Relaxed structures: I4/mmm Ca4Sb2O(001) on Pm-3m CsPbF3(100)

5 cells of Ca4Sb2O(001) on 5 of CsPbF3(100), with [210] along [012]; the film is strained by +2.6% and +2.6% in the plane and −1.2% along its normal. The learned potential PET-MAD placed the film on the substrate, for up to three pairs of terminations. DFT then relaxed up to 6 Å on each side of the interface, with the rest of the substrate held and the rest of the film rigid, and the same atoms of each slab alone.

The interface (60 Ca, 20 Cs, 60 F, 15 O, 20 Pb and 30 Sb atoms), relaxed in r2SCAN+rVV10:
205
Lattice="4.8015 9.603 0 -9.603 4.8015 0 0 0 53.76" pbc="T T F"
Pb -2.411 2.399 6.758
Pb -7.212 7.2 6.758
Pb -2.411 7.2 6.758
Pb 2.391 7.2 6.758
Pb -2.411 12.002 6.758
F -0.001 2.4 7.168
F -7.214 4.804 7.168
F -2.412 4.804 7.168
F 2.389 4.804 7.168
F -4.802 7.201 7.168
F -0.001 7.201 7.168
F -2.412 9.605 7.168
F 2.389 9.605 7.168
F -4.802 12.003 7.168
F -0.001 12.003 7.168
F -2.404 2.399 8.966
F -7.206 7.201 8.966
F -2.404 7.201 8.966
F 2.397 7.201 8.966
F -2.404 12.002 8.966
Cs -4.807 4.801 9.106
Cs -0.005 4.801 9.106
Cs -4.807 9.602 9.106
Cs -0.005 9.602 9.106
Cs 4.796 9.602 9.106
F -4.801 2.401 11.457
Pb -2.401 2.401 11.457
F 0 2.401 11.457
F -7.202 4.801 11.457
F -2.401 4.801 11.457
F 2.401 4.801 11.457
Pb -7.202 7.202 11.457
F -4.801 7.202 11.457
Pb -2.401 7.202 11.457
F 0 7.202 11.457
Pb 2.401 7.202 11.457
F -2.401 9.603 11.457
F 2.401 9.603 11.457
F -4.801 12.004 11.457
Pb -2.401 12.004 11.457
Cs 0 0 13.857
F -2.401 2.401 13.857
Cs -4.801 4.801 13.857
Cs 0 4.801 13.857
F -7.202 7.202 13.857
F -2.401 7.202 13.857
F 2.401 7.202 13.857
Cs -4.801 9.603 13.857
Cs 0 9.603 13.857
F -2.401 12.004 13.857
F -4.801 2.401 16.258
Pb -2.401 2.401 16.258
F 0 2.401 16.258
F -7.202 4.801 16.258
F -2.401 4.801 16.258
F 2.401 4.801 16.258
Pb -7.202 7.202 16.258
F -4.801 7.202 16.258
Pb -2.401 7.202 16.258
F 0 7.202 16.258
Pb 2.401 7.202 16.258
F -2.401 9.603 16.258
F 2.401 9.603 16.258
F -4.801 12.004 16.258
Pb -2.401 12.004 16.258
Cs 0 0 18.659
F -2.401 2.401 18.659
Cs -4.801 4.801 18.659
Cs 0 4.801 18.659
F -7.202 7.202 18.659
F -2.401 7.202 18.659
F 2.401 7.202 18.659
Cs -4.801 9.603 18.659
Cs 0 9.603 18.659
F -2.401 12.004 18.659
F -0.005 2.394 20.494
F -7.209 4.809 20.491
F 2.406 9.598 20.494
F -4.793 12.009 20.491
F -2.391 4.783 20.614
F -4.82 7.193 20.614
F 0.025 7.212 20.613
F -2.41 9.629 20.613
F 2.401 4.803 20.679
F 0.001 12 20.679
Pb -2.4 7.204 20.862
Pb -2.401 2.294 20.977
Pb -7.307 7.203 20.977
Pb 2.509 7.202 20.975
Pb -2.4 12.111 20.975
Cs -9.595 4.805 22.863
Cs -4.427 5.038 22.925
Cs -0.237 5.17 22.923
Cs -4.567 9.239 22.921
Cs -0.36 9.371 22.919
F 0.79 2.769 23.586
F -6.837 4.04 23.593
F -2.397 7.21 23.596
F 2.044 10.399 23.581
F -5.566 11.65 23.589
Ca 0.622 3.108 25.76
Ca -6.497 4.203 25.766
Ca -2.393 7.212 25.847
Ca 1.711 10.227 25.758
Ca -5.402 11.315 25.763
Sb -2.79 3.858 26.088
Sb 0.963 6.812 26.084
Sb -5.747 7.612 26.089
Sb -1.992 10.567 26.085
Sb -9.596 4.812 26.376
Ca -0.919 5.294 28.349
Ca -4.31 5.74 28.349
O -2.392 7.213 28.347
Ca -0.474 8.685 28.348
Ca -3.863 9.13 28.349
Ca -4.792 2.411 28.355
O 0.52 3.368 28.429
O -6.237 4.301 28.425
Ca -7.193 9.613 28.356
O 1.452 10.124 28.428
O -5.303 11.057 28.426
Ca -1.418 1.965 28.458
Ca -7.64 6.239 28.459
Ca 2.855 8.187 28.457
Ca -3.366 12.46 28.458
Sb -2.872 3.852 30.603
Sb -9.594 4.812 30.603
Sb 0.969 6.733 30.603
Sb -5.753 7.693 30.603
Sb -1.911 10.574 30.603
Ca 0.489 3.37 31.009
Ca -6.234 4.331 31.009
Ca -2.392 7.212 31.009
Ca 1.449 10.092 31.009
Ca -5.273 11.053 31.009
Ca -2.873 3.852 33.775
Ca -9.595 4.812 33.775
Ca 0.968 6.733 33.775
Ca -5.754 7.693 33.775
Ca -1.913 10.574 33.775
Sb 0.488 3.371 34.181
Sb -6.234 4.332 34.181
Sb -2.393 7.213 34.181
Sb 1.448 10.094 34.181
Sb -5.274 11.054 34.181
Ca -1.432 1.931 36.405
Ca -4.793 2.41 36.407
O -2.872 3.852 36.406
O -9.595 4.812 36.406
Ca -0.951 5.291 36.407
Ca -4.313 5.772 36.405
Ca -7.673 6.252 36.407
O 0.969 6.733 36.406
O -5.753 7.693 36.406
Ca 2.89 8.172 36.407
Ca -0.472 8.653 36.405
Ca -3.832 9.133 36.407
Ca -7.194 9.614 36.405
O -1.912 10.574 36.406
Ca -3.353 12.495 36.405
Sb 0.489 3.372 38.631
Sb -6.233 4.332 38.631
Sb -2.392 7.213 38.631
Sb 1.45 10.094 38.631
Sb -5.272 11.054 38.631
Ca -2.873 3.851 39.037
Ca -9.595 4.811 39.037
Ca 0.969 6.731 39.037
Ca -5.753 7.692 39.037
Ca -1.912 10.573 39.037
Ca 0.488 3.372 41.803
Ca -6.234 4.332 41.803
Ca -2.393 7.213 41.803
Ca 1.449 10.094 41.803
Ca -5.274 11.054 41.803
Sb -2.873 3.852 42.209
Sb -9.595 4.812 42.209
Sb 0.968 6.732 42.209
Sb -5.754 7.693 42.209
Sb -1.913 10.574 42.209
Ca -1.431 1.928 44.426
Ca -4.794 2.408 44.426
Ca -0.952 5.289 44.426
Ca -4.312 5.77 44.426
Ca -7.674 6.249 44.426
Ca 2.889 8.17 44.426
Ca -0.471 8.65 44.426
Ca -3.833 9.13 44.426
Ca -7.192 9.611 44.426
Ca -3.351 12.492 44.426
O 0.489 3.37 44.477
O -6.233 4.33 44.477
O -2.392 7.211 44.477
O 1.449 10.092 44.477
O -5.273 11.053 44.477
Sb -2.872 3.852 46.663
Sb -9.594 4.812 46.663
Sb 0.969 6.733 46.663
Sb -5.753 7.693 46.663
Sb -1.912 10.574 46.663
Ca 0.491 3.369 46.89
Ca -6.231 4.329 46.89
Ca -2.39 7.21 46.89
Ca 1.451 10.091 46.89
Ca -5.271 11.051 46.89

The strained slab of I4/mmm Ca4Sb2O(001) alone (60 Ca, 15 O and 30 Sb atoms), relaxed in r2SCAN+rVV10:
105
Lattice="4.8015 9.603 0 -9.603 4.8015 0 0 0 34.56" pbc="T T F"
Ca 0.489 3.367 6.789
Ca -6.23 4.331 6.787
Ca -2.389 7.21 6.787
Ca 1.453 10.093 6.788
Ca -5.269 11.05 6.787
Sb -2.874 3.85 7.016
Sb -9.596 4.812 7.017
Sb 0.967 6.731 7.017
Sb -5.753 7.693 7.017
Sb -1.913 10.573 7.017
O 0.487 3.37 9.201
O -6.232 4.33 9.2
O -2.392 7.211 9.2
O 1.449 10.093 9.203
O -5.272 11.052 9.2
Ca -1.434 1.93 9.261
Ca -4.796 2.41 9.26
Ca -0.949 5.291 9.26
Ca -4.312 5.769 9.258
Ca -7.674 6.252 9.258
Ca 2.889 8.17 9.258
Ca -0.471 8.652 9.257
Ca -3.832 9.131 9.26
Ca -7.191 9.611 9.258
Ca -3.352 12.492 9.258
Sb -2.873 3.853 11.486
Sb -9.595 4.813 11.486
Sb 0.968 6.733 11.486
Sb -5.754 7.694 11.486
Sb -1.913 10.575 11.486
Ca 0.487 3.371 11.892
Ca -6.235 4.331 11.892
Ca -2.394 7.212 11.892
Ca 1.448 10.093 11.892
Ca -5.274 11.053 11.892
Ca -2.874 3.852 14.659
Ca -9.596 4.813 14.659
Ca 0.967 6.733 14.659
Ca -5.755 7.694 14.659
Ca -1.914 10.575 14.659
Sb 0.487 3.372 15.064
Sb -6.235 4.332 15.064
Sb -2.394 7.213 15.064
Sb 1.447 10.094 15.064
Sb -5.275 11.054 15.064
Ca -1.433 1.932 17.288
Ca -4.794 2.411 17.291
O -2.874 3.853 17.289
O -9.596 4.813 17.289
Ca -0.953 5.292 17.291
Ca -4.314 5.773 17.288
Ca -7.675 6.252 17.291
O 0.968 6.734 17.289
O -5.755 7.694 17.289
Ca 2.889 8.173 17.291
Ca -0.473 8.654 17.288
Ca -3.833 9.133 17.291
Ca -7.195 9.614 17.288
O -1.913 10.575 17.289
Ca -3.354 12.495 17.288
Sb 0.488 3.372 19.515
Sb -6.234 4.333 19.515
Sb -2.393 7.214 19.515
Sb 1.448 10.094 19.515
Sb -5.274 11.055 19.515
Ca -2.874 3.851 19.921
Ca -9.596 4.811 19.921
Ca 0.967 6.732 19.921
Ca -5.755 7.692 19.921
Ca -1.913 10.573 19.921
Ca 0.487 3.372 22.687
Ca -6.235 4.333 22.687
Ca -2.394 7.213 22.687
Ca 1.447 10.094 22.687
Ca -5.275 11.055 22.687
Sb -2.874 3.852 23.093
Sb -9.596 4.812 23.093
Sb 0.967 6.733 23.093
Sb -5.755 7.693 23.093
Sb -1.914 10.574 23.093
Ca -1.432 1.929 25.31
Ca -4.795 2.409 25.309
Ca -0.954 5.289 25.309
Ca -4.313 5.77 25.31
Ca -7.676 6.25 25.309
Ca 2.888 8.17 25.309
Ca -0.472 8.651 25.31
Ca -3.834 9.13 25.309
Ca -7.194 9.611 25.31
Ca -3.353 12.492 25.31
O 0.488 3.371 25.36
O -6.235 4.331 25.36
O -2.393 7.212 25.36
O 1.448 10.093 25.36
O -5.274 11.053 25.36
Sb -2.874 3.852 27.546
Sb -9.596 4.813 27.546
Sb 0.968 6.733 27.546
Sb -5.755 7.694 27.546
Sb -1.913 10.574 27.546
Ca 0.49 3.37 27.773
Ca -6.232 4.33 27.773
Ca -2.391 7.211 27.773
Ca 1.45 10.091 27.773
Ca -5.272 11.052 27.773

The interface (60 Ca, 20 Cs, 60 F, 15 O, 20 Pb and 30 Sb atoms), relaxed in r2SCAN+rVV10:
205
Lattice="4.8015 9.603 0 -9.603 4.8015 0 0 0 53.76" pbc="T T F"
F -2.426 2.401 6.634
F -7.227 7.202 6.634
F -2.426 7.202 6.634
F 2.376 7.202 6.634
F -2.426 12.004 6.634
Cs -9.581 4.804 6.798
Cs -4.78 4.804 6.798
Cs 0.022 4.804 6.798
Cs -4.78 9.606 6.798
Cs 0.022 9.606 6.798
F 0.057 2.371 8.819
F -7.257 4.824 8.825
F -2.455 4.824 8.825
F 2.346 4.824 8.825
F -4.745 7.172 8.819
F 0.057 7.172 8.819
F -2.455 9.626 8.825
F 2.346 9.626 8.825
F -4.745 11.974 8.819
F 0.057 11.974 8.819
Pb -2.368 2.416 8.933
Pb -7.169 7.218 8.933
Pb -2.368 7.218 8.933
Pb 2.434 7.218 8.933
Pb -2.368 12.019 8.933
Cs 0 0 11.473
F -2.401 2.401 11.473
Cs -4.801 4.801 11.473
Cs 0 4.801 11.473
F -7.202 7.202 11.473
F -2.401 7.202 11.473
F 2.401 7.202 11.473
Cs -4.801 9.603 11.473
Cs 0 9.603 11.473
F -2.401 12.004 11.473
F -4.801 2.401 13.874
Pb -2.401 2.401 13.874
F 0 2.401 13.874
F -7.202 4.801 13.874
F -2.401 4.801 13.874
F 2.401 4.801 13.874
Pb -7.202 7.202 13.874
F -4.801 7.202 13.874
Pb -2.401 7.202 13.874
F 0 7.202 13.874
Pb 2.401 7.202 13.874
F -2.401 9.603 13.874
F 2.401 9.603 13.874
F -4.801 12.004 13.874
Pb -2.401 12.004 13.874
Cs 0 0 16.275
F -2.401 2.401 16.275
Cs -4.801 4.801 16.275
Cs 0 4.801 16.275
F -7.202 7.202 16.275
F -2.401 7.202 16.275
F 2.401 7.202 16.275
Cs -4.801 9.603 16.275
Cs 0 9.603 16.275
F -2.401 12.004 16.275
F -4.801 2.401 18.676
Pb -2.401 2.401 18.676
F 0 2.401 18.676
F -7.202 4.801 18.676
F -2.401 4.801 18.676
F 2.401 4.801 18.676
Pb -7.202 7.202 18.676
F -4.801 7.202 18.676
Pb -2.401 7.202 18.676
F 0 7.202 18.676
Pb 2.401 7.202 18.676
F -2.401 9.603 18.676
F 2.401 9.603 18.676
F -4.801 12.004 18.676
Pb -2.401 12.004 18.676
Cs 0.132 9.659 20.714
Cs -4.947 4.895 20.932
F -7.279 7.188 21.032
Cs -4.919 9.636 20.971
F -2.104 2.126 21.097
Cs 0.045 4.381 21.078
F -2.935 7.027 21.083
F -2.738 12.094 21.124
F 2.571 7.661 21.236
Cs -4.726 14.352 21.191
F 0.006 7.081 22.165
F -2.287 9.397 22.411
F -4.74 2.469 22.453
F -2.457 4.675 22.766
Pb -2.112 7.144 23.156
Pb -2.261 11.516 23.334
Pb -2.725 2.496 23.418
F -4.646 11.331 23.441
Pb 1.824 7.445 23.529
F -6.79 9.488 23.513
Pb -7.012 7.058 23.649
F 0.187 2.789 23.887
F -7.293 4.476 23.946
F 0.696 9.469 23.86
F -4.425 7.072 24.035
Ca -5.637 10.402 25.146
Ca -0.363 2.993 25.993
Ca -7.293 4.058 26.081
Ca -3.598 6.771 26.1
Ca 0.425 9.689 26.053
Sb -0.036 6.344 26.231
Sb -3.908 3.442 26.323
Sb 3.787 9.195 26.267
Sb -2.817 10.11 26.399
Sb -6.771 7.317 26.598
Ca 1.938 7.733 28.521
Ca -2.433 1.51 28.562
O -0.513 2.981 28.587
O -7.25 3.929 28.605
Ca 1.437 4.484 28.613
Ca -1.942 4.871 28.567
O -3.412 6.788 28.579
Ca -1.45 8.215 28.597
O 0.452 9.681 28.576
Ca -1.007 11.595 28.611
Ca -4.399 12.074 28.58
Ca -5.322 5.344 28.681
Ca -8.723 5.848 28.661
Ca -4.835 8.784 28.666
O -6.26 10.652 28.885
Sb -3.875 3.446 30.811
Sb -0.034 6.327 30.811
Sb -6.756 7.287 30.811
Sb 3.808 9.207 30.811
Sb -2.915 10.168 30.811
Ca -0.515 2.964 31.217
Ca -7.237 3.924 31.217
Ca -3.396 6.805 31.217
Ca 0.446 9.686 31.217
Ca -6.276 10.646 31.217
Ca -3.876 3.446 33.983
Ca -0.035 6.327 33.983
Ca -6.757 7.287 33.983
Ca 3.806 9.207 33.983
Ca -2.916 10.168 33.983
Sb -0.515 2.965 34.389
Sb -7.237 3.925 34.389
Sb -3.396 6.806 34.389
Sb 0.445 9.687 34.389
Sb -6.277 10.647 34.389
Ca -2.435 1.525 36.613
O -3.876 3.446 36.613
Ca 1.406 4.406 36.613
Ca -1.954 4.885 36.615
Ca -5.316 5.366 36.613
Ca -8.676 5.845 36.615
O -0.034 6.327 36.613
O -6.757 7.287 36.613
Ca 1.887 7.766 36.615
Ca -1.475 8.247 36.613
Ca -4.835 8.726 36.615
O 3.807 9.208 36.613
O -2.915 10.168 36.613
Ca -0.994 11.607 36.615
Ca -4.356 12.088 36.613
Sb -0.514 2.966 38.839
Sb -7.236 3.926 38.839
Sb -3.395 6.807 38.839
Sb 0.446 9.688 38.839
Sb -6.276 10.648 38.839
Ca -3.876 3.444 39.245
Ca -0.034 6.325 39.245
Ca -6.757 7.285 39.245
Ca 3.807 9.206 39.245
Ca -2.915 10.166 39.245
Ca -0.515 2.966 42.011
Ca -7.237 3.926 42.011
Ca -3.396 6.807 42.011
Ca 0.445 9.688 42.011
Ca -6.277 10.648 42.011
Sb -3.876 3.445 42.417
Sb -0.035 6.326 42.417
Sb -6.757 7.286 42.417
Sb 3.806 9.207 42.417
Sb -2.916 10.167 42.417
Ca -2.434 1.522 44.634
Ca 1.407 4.403 44.634
Ca -1.955 4.883 44.633
Ca -5.315 5.363 44.634
Ca -8.678 5.843 44.633
Ca 1.886 7.763 44.633
Ca -1.474 8.244 44.634
Ca -4.836 8.724 44.633
Ca -0.995 11.605 44.633
Ca -4.354 12.085 44.634
O -0.514 2.964 44.685
O -7.236 3.924 44.685
O -3.395 6.805 44.685
O 0.446 9.686 44.685
O -6.276 10.646 44.685
Sb -3.875 3.446 46.87
Sb -0.034 6.327 46.87
Sb -6.756 7.287 46.87
Sb 3.807 9.207 46.87
Sb -2.915 10.168 46.87
Ca -0.512 2.963 47.098
Ca -7.234 3.923 47.098
Ca -3.393 6.804 47.098
Ca 0.448 9.685 47.098
Ca -6.274 10.645 47.098
